Relaxed structures from a DFT study of the etch step (*Si)GeCl3 + HCl(g) → *SiH + GeCl4(g) (HCl breaking the last Ge-Si back bond; once the site has reacted with 2 Cl2; Ge in place of the reacting Si atom) on Si(100)-(2×1), with one Cl on each dimer atom

They can include metastable forms and reference structures, such as a clean host or a free molecule. Learned potentials proposed many of the starting structures, and made any amorphous part.

A slab (Cl13GeH17Si55), relaxed in r2SCAN+rVV10 with the first 32 atoms held:
86
Lattice="10.8715 0 0 0 10.8715 0 0 0 30" pbc="T T F"
H 0.805 0.805 6.004
H 6.24 0.804 6
H 1.913 1.913 6.004
H 7.35 1.914 6
H 3.523 3.523 6.004
H 8.958 3.522 6
H 4.63 4.63 6.004
H 10.068 4.632 6
H 0.804 6.24 6
H 6.241 6.241 6.004
H 1.914 7.35 6
H 7.348 7.348 6.004
H 3.522 8.958 6
H 8.959 8.959 6.004
H 4.632 10.068 6
H 10.066 10.066 6.004
Si 0 0 6.927
Si 5.436 0 6.927
Si 2.718 2.718 6.927
Si 8.154 2.718 6.927
Si 0 5.436 6.927
Si 5.436 5.436 6.927
Si 2.718 8.154 6.927
Si 8.154 8.154 6.927
Si 4.077 1.359 8.286
Si 9.513 1.359 8.286
Si 1.359 4.077 8.286
Si 6.795 4.077 8.286
Si 4.077 6.795 8.286
Si 9.513 6.795 8.286
Si 1.359 9.513 8.286
Si 6.795 9.513 8.286
Si 8.144 0.022 9.634
Si 10.858 2.721 9.627
Si 8.1 5.447 9.629
Si 2.714 5.461 9.647
Si 0.061 8.121 9.64
Si 5.409 8.151 9.642
Si 5.453 2.717 9.655
Si 2.743 10.85 9.671
Si 9.411 4.034 10.942
Si 9.57 9.531 10.883
Si 1.399 1.413 10.968
Si 4.119 4.142 10.968
Si 6.743 6.802 11.005
Si 6.776 1.342 11.054
Si 1.411 6.793 11.097
Si 4.064 9.434 11.083
Si 10.756 5.401 12.227
Si 8.191 8.198 12.185
Si 0.062 10.862 12.243
Si 2.786 2.807 12.305
Si 8.13 2.703 12.44
Si 5.444 10.795 12.404
Si 5.39 5.459 12.452
Si 2.779 8.105 12.623
Si 4.022 1.31 13.641
Si 1.158 3.99 13.556
Si 9.474 6.834 13.572
Si 9.57 1.27 13.653
Si 6.972 9.514 13.682
Si 6.767 4.117 13.787
Si 1.33 9.57 13.776
Si 4.289 6.853 14.091
Si 2.185 0.561 14.943
Si 0.439 2.2 14.861
Cl 1.332 5.571 14.937
Si 7.818 5.897 14.924
Si 10.384 8.579 14.859
Si 8.789 10.36 14.921
Si 5.303 2.697 14.979
Si 6.287 7.751 15.011
Cl 3.639 3.536 15.899
Cl 6.307 1.726 16.453
Ge 3.649 6.304 16.49
Cl 8.622 5.334 16.721
Cl 0.05 2.832 16.765
Cl 10.753 8.052 16.803
Cl 3.252 8.428 16.832
Cl 6.474 8.628 16.871
Cl 8.864 10.87 16.916
Cl 2.593 0.492 16.954
Cl 5.475 5.683 17.501
Cl 2.239 5.543 17.958
H 4.464 9.628 18.737
Cl 4.968 10.481 19.555

A slab (Cl13GeH17Si55), relaxed in r2SCAN+rVV10 with the first 32 atoms held:
86
Lattice="10.8715 0 0 0 10.8715 0 0 0 30" pbc="T T F"
H 0.805 0.805 6.004
H 6.24 0.804 6
H 1.913 1.913 6.004
H 7.35 1.914 6
H 3.523 3.523 6.004
H 8.958 3.522 6
H 4.63 4.63 6.004
H 10.068 4.632 6
H 0.804 6.24 6
H 6.241 6.241 6.004
H 1.914 7.35 6
H 7.348 7.348 6.004
H 3.522 8.958 6
H 8.959 8.959 6.004
H 4.632 10.068 6
H 10.066 10.066 6.004
Si 0 0 6.927
Si 5.436 0 6.927
Si 2.718 2.718 6.927
Si 8.154 2.718 6.927
Si 0 5.436 6.927
Si 5.436 5.436 6.927
Si 2.718 8.154 6.927
Si 8.154 8.154 6.927
Si 4.077 1.359 8.286
Si 9.513 1.359 8.286
Si 1.359 4.077 8.286
Si 6.795 4.077 8.286
Si 4.077 6.795 8.286
Si 9.513 6.795 8.286
Si 1.359 9.513 8.286
Si 6.795 9.513 8.286
Si 8.145 0.022 9.635
Si 10.859 2.721 9.628
Si 8.102 5.446 9.628
Si 2.713 5.461 9.646
Si 0.06 8.121 9.641
Si 5.409 8.153 9.64
Si 5.453 2.717 9.655
Si 2.742 10.851 9.672
Si 9.413 4.034 10.943
Si 9.57 9.531 10.887
Si 1.398 1.412 10.972
Si 4.117 4.142 10.966
Si 6.744 6.804 10.999
Si 6.779 1.344 11.055
Si 1.408 6.791 11.097
Si 4.063 9.434 11.082
Si 10.754 5.399 12.233
Si 8.189 8.197 12.186
Si 0.063 10.86 12.25
Si 2.787 2.808 12.308
Si 8.133 2.705 12.444
Si 5.391 5.463 12.441
Si 5.445 10.796 12.401
Si 2.775 8.105 12.62
Si 4.025 1.309 13.64
Si 1.158 3.989 13.565
Si 9.469 6.834 13.576
Si 9.573 1.272 13.66
Si 6.971 9.514 13.681
Si 6.767 4.127 13.78
Si 1.333 9.567 13.785
Si 4.29 6.853 14.076
Si 2.197 0.555 14.949
Si 0.447 2.194 14.87
Cl 1.322 5.576 14.947
Si 7.808 5.905 14.932
Si 10.381 8.578 14.863
Si 8.787 10.36 14.922
Si 5.309 2.704 14.969
Si 6.273 7.763 15.017
Cl 3.634 3.536 15.879
Cl 6.337 1.768 16.448
Ge 3.637 6.304 16.467
Cl 8.606 5.32 16.724
Cl 0.057 2.817 16.778
Cl 10.718 8.04 16.81
Cl 3.19 8.398 16.814
Cl 6.4 8.66 16.869
Cl 8.851 10.858 16.92
Cl 2.632 0.483 16.952
Cl 5.458 5.689 17.496
Cl 2.242 5.514 17.976
H 3.525 3.736 19.018
Cl 4.064 2.695 19.553

A slab (Cl9H17Si55), relaxed in r2SCAN+rVV10 with the first 32 atoms held:
81
Lattice="10.8715 0 0 0 10.8715 0 0 0 30" pbc="T T F"
H 0.805 0.805 6.004
H 6.24 0.804 6
H 1.913 1.913 6.004
H 7.35 1.914 6
H 3.523 3.523 6.004
H 8.958 3.522 6
H 4.63 4.63 6.004
H 10.068 4.632 6
H 0.804 6.24 6
H 6.241 6.241 6.004
H 1.914 7.35 6
H 7.348 7.348 6.004
H 3.522 8.958 6
H 8.959 8.959 6.004
H 4.632 10.068 6
H 10.066 10.066 6.004
Si 0 0 6.927
Si 5.436 0 6.927
Si 2.718 2.718 6.927
Si 8.154 2.718 6.927
Si 0 5.436 6.927
Si 5.436 5.436 6.927
Si 2.718 8.154 6.927
Si 8.154 8.154 6.927
Si 4.077 1.359 8.286
Si 9.513 1.359 8.286
Si 1.359 4.077 8.286
Si 6.795 4.077 8.286
Si 4.077 6.795 8.286
Si 9.513 6.795 8.286
Si 1.359 9.513 8.286
Si 6.795 9.513 8.286
Si 8.136 0.017 9.645
Si 5.452 2.69 9.649
Si 10.866 2.727 9.64
Si 8.163 5.415 9.62
Si 2.699 5.452 9.637
Si 0.024 8.123 9.642
Si 5.419 8.174 9.633
Si 2.726 0.019 9.671
Si 4.08 4.087 10.931
Si 6.815 6.804 10.912
Si 9.526 9.514 10.922
Si 1.382 1.433 11.017
Si 9.469 4.029 11.011
Si 4.085 9.521 11.048
Si 6.786 1.343 11.081
Si 1.355 6.769 11.069
Si 5.47 5.426 12.217
Si 8.158 8.163 12.253
Si 0.014 10.866 12.257
Si 2.744 2.85 12.393
Si 10.79 5.385 12.378
Si 2.746 8.148 12.419
Si 8.163 2.677 12.473
Si 5.436 10.851 12.483
Si 4.223 6.784 13.633
Si 4.014 1.408 13.744
Si 6.764 4.145 13.694
Si 9.449 6.813 13.68
Si 1.34 9.549 13.687
Si 9.52 1.185 13.757
Si 1.149 3.977 13.796
Si 6.875 9.437 13.767
H 3.484 5.85 14.498
Si 2.22 0.458 14.948
Si 7.67 5.927 14.94
Si 5.961 7.636 14.934
Si 10.461 8.552 14.875
Si 0.42 2.068 14.966
Si 5.359 2.83 15.035
Si 8.728 10.209 14.983
Cl 1.374 5.281 15.41
Cl 6.6 1.689 16.2
Cl 4.251 3.942 16.355
Cl 0.17 8.073 16.793
Cl 10.804 2.512 16.912
Cl 8.172 5.397 16.863
Cl 5.368 8.072 16.855
Cl 2.76 10.866 16.879
Cl 8.519 10.346 17.033
